Relaxed structures: C2/m Hf2Te(001) on P-3m1 PtSe2(0001)

3 cells of Hf2Te(001) on 7 of PtSe2(0001), with [010] along [11-20]; the film is strained by −0.1% and −0.5% in the plane and +0.1% along its normal. The learned potential PET-MAD placed the film on the substrate, for up to three pairs of terminations. DFT then relaxed up to 6 Å on each side of the interface, with the rest of the substrate held and the rest of the film rigid, and the same atoms of each slab alone.

The interface (48 Hf, 21 Pt, 42 Se and 24 Te atoms), relaxed in r2SCAN+rVV10:
135
Lattice="3.7303 0 0 -1.8651 22.6136 0 0 0 48" pbc="T T F"
Se 1.87 1.076 7.343
Se 0.005 4.306 7.343
Se 1.871 7.537 7.343
Se 0.005 10.767 7.343
Se 1.87 13.998 7.343
Se 0.005 17.228 7.343
Se 1.87 20.459 7.343
Pt 0.005 -0.001 8.648
Pt 1.87 3.229 8.648
Pt 0.005 6.46 8.648
Pt 1.87 9.691 8.648
Pt 0.005 12.921 8.648
Pt 1.87 16.151 8.648
Pt 0.005 19.382 8.648
Se 0.003 2.152 9.934
Se 1.868 5.383 9.934
Se 0.003 8.614 9.934
Se 1.868 11.844 9.934
Se 0.003 15.075 9.934
Se 1.868 18.305 9.934
Se 0.003 21.536 9.934
Se 1.865 1.077 12.634
Se 0 4.307 12.634
Se 1.865 7.538 12.634
Se 0 10.768 12.634
Se 1.865 13.999 12.634
Se 0 17.229 12.634
Se 1.865 20.46 12.634
Pt 0 0 13.937
Pt 1.865 3.23 13.937
Pt 0 6.461 13.937
Pt 1.865 9.692 13.937
Pt 0 12.922 13.937
Pt 1.865 16.153 13.937
Pt 0 19.383 13.937
Se 0 2.154 15.239
Se 1.865 5.384 15.239
Se 0 8.615 15.239
Se 1.865 11.845 15.239
Se 0 15.076 15.239
Se 1.865 18.306 15.239
Se 0 21.537 15.239
Se 0.031 10.791 17.65
Se -0.051 4.245 17.735
Se 1.843 7.653 17.713
Se 1.911 14.047 17.75
Se 1.752 1.071 17.939
Se 0.077 17.276 18.031
Se 1.576 20.471 17.995
Pt -0.029 6.536 18.91
Pt 1.889 9.804 18.98
Pt 0.057 12.917 19
Pt 1.807 3.295 19.116
Pt 1.966 16.075 19.234
Pt -0.196 19.45 19.244
Pt 3.596 0.007 19.252
Se 1.834 5.546 20.201
Se 1.929 11.87 20.331
Se 0.096 14.945 20.476
Se -0.044 2.269 20.563
Se 0.001 8.844 20.604
Se -0.145 21.559 20.558
Se 2.155 17.89 20.911
Hf 1.971 10.086 22.468
Hf 0.192 17.775 22.96
Hf 0.105 2.646 23.217
Te 0.099 12.238 23.215
Te 1.978 4.788 23.259
Te 2.01 20.008 23.265
Te 1.98 0.551 23.809
Te 0.12 8.179 23.813
Te 2.012 15.645 23.777
Hf 1.981 13.018 25.336
Hf 0.119 5.506 25.363
Hf 0.132 20.59 25.392
Hf 1.985 3.016 25.748
Hf 0.116 10.604 25.717
Hf 2 18.113 25.658
Hf 0.117 0.611 26.092
Hf 1.986 8.179 26.087
Hf 0.134 15.694 26.057
Hf 1.989 5.545 27.697
Hf 0.124 13.083 27.697
Hf 1.989 20.621 27.697
Hf 0.123 3.105 28.054
Hf 1.989 10.643 28.054
Hf 0.123 18.181 28.054
Hf 1.989 0.583 28.443
Hf 0.124 8.121 28.443
Hf 1.989 15.659 28.443
Te 0.124 5.578 29.97
Te 1.989 13.116 29.97
Te 0.124 20.653 29.97
Te 0.125 1.31 30.574
Hf 1.99 3.494 30.636
Te 1.99 8.848 30.574
Hf 0.125 11.031 30.636
Te 0.125 16.386 30.574
Hf 1.99 18.569 30.636
Hf 0.122 2.502 33.197
Hf 1.987 10.04 33.197
Hf 0.122 17.578 33.197
Te 1.989 4.684 33.256
Te 0.123 12.221 33.256
Te 1.989 19.759 33.256
Te 1.988 0.417 33.866
Te 0.123 7.955 33.866
Te 1.988 15.493 33.866
Hf 0.124 5.411 35.392
Hf 1.989 12.949 35.392
Hf 0.124 20.487 35.392
Hf 1.99 2.884 35.775
Hf 0.125 10.421 35.775
Hf 1.99 17.959 35.775
Hf 0.125 0.439 36.138
Hf 1.99 7.976 36.138
Hf 0.125 15.514 36.138
Hf 1.989 5.452 37.743
Hf 0.123 12.99 37.743
Hf 1.989 20.527 37.743
Hf 0.123 3.006 38.091
Hf 1.988 10.544 38.091
Hf 0.123 18.082 38.091
Hf 1.989 0.536 38.495
Hf 0.124 8.074 38.495
Hf 1.989 15.612 38.495
Te 0.122 5.527 40.075
Te 1.987 13.064 40.075
Te 0.122 20.602 40.075
Hf 1.986 3.368 40.352
Hf 0.121 10.906 40.352
Hf 1.986 18.444 40.352
Te 0.124 1.249 40.723
Te 1.989 8.787 40.723
Te 0.124 16.325 40.723

The strained slab of C2/m Hf2Te(001) alone (48 Hf and 24 Te atoms), relaxed in r2SCAN+rVV10:
72
Lattice="3.7303 0 0 -1.8651 22.6136 0 0 0 30.72" pbc="T T F"
Te 1.95 4.784 6.557
Te 0.084 12.321 6.557
Te 1.95 19.859 6.557
Hf 0.085 2.64 6.864
Hf 1.95 10.178 6.864
Hf 0.085 17.716 6.864
Te 1.949 0.49 7.227
Te 0.084 8.027 7.227
Te 1.949 15.565 7.227
Hf 0.084 5.455 8.794
Hf 1.95 12.993 8.794
Hf 0.084 20.53 8.794
Hf 1.949 2.985 9.155
Hf 0.084 10.523 9.155
Hf 1.949 18.061 9.155
Hf 0.085 0.592 9.521
Hf 1.95 8.13 9.521
Hf 0.085 15.668 9.521
Hf 1.95 5.617 11.141
Hf 0.085 13.155 11.141
Hf 1.95 20.693 11.141
Hf 0.084 3.177 11.498
Hf 1.949 10.714 11.498
Hf 0.084 18.252 11.498
Hf 1.95 0.655 11.887
Hf 0.085 8.193 11.887
Hf 1.95 15.73 11.887
Te 0.085 5.649 13.414
Te 1.95 13.187 13.414
Te 0.085 20.725 13.414
Te 0.086 1.382 14.018
Te 1.951 8.919 14.018
Te 0.086 16.457 14.018
Hf 1.951 3.565 14.08
Hf 0.086 11.103 14.08
Hf 1.951 18.641 14.08
Hf 0.082 2.574 16.641
Hf 1.948 10.111 16.641
Hf 0.082 17.649 16.641
Te 1.949 4.755 16.7
Te 0.084 12.293 16.7
Te 1.949 19.831 16.7
Te 1.949 0.488 17.31
Te 0.084 8.026 17.31
Te 1.949 15.564 17.31
Hf 0.084 5.482 18.836
Hf 1.95 13.02 18.836
Hf 0.084 20.558 18.836
Hf 1.951 2.955 19.219
Hf 0.086 10.493 19.219
Hf 1.951 18.03 19.219
Hf 0.086 0.51 19.582
Hf 1.951 8.048 19.582
Hf 0.086 15.586 19.582
Hf 1.949 5.523 21.187
Hf 0.084 13.061 21.187
Hf 1.949 20.599 21.187
Hf 0.084 3.078 21.535
Hf 1.949 10.616 21.535
Hf 0.084 18.153 21.535
Hf 1.95 0.607 21.939
Hf 0.085 8.145 21.939
Hf 1.95 15.683 21.939
Te 0.083 5.598 23.519
Te 1.948 13.136 23.519
Te 0.083 20.674 23.519
Hf 1.947 3.44 23.796
Hf 0.082 10.977 23.796
Hf 1.947 18.515 23.796
Te 0.085 1.32 24.167
Te 1.95 8.858 24.167
Te 0.085 16.396 24.167
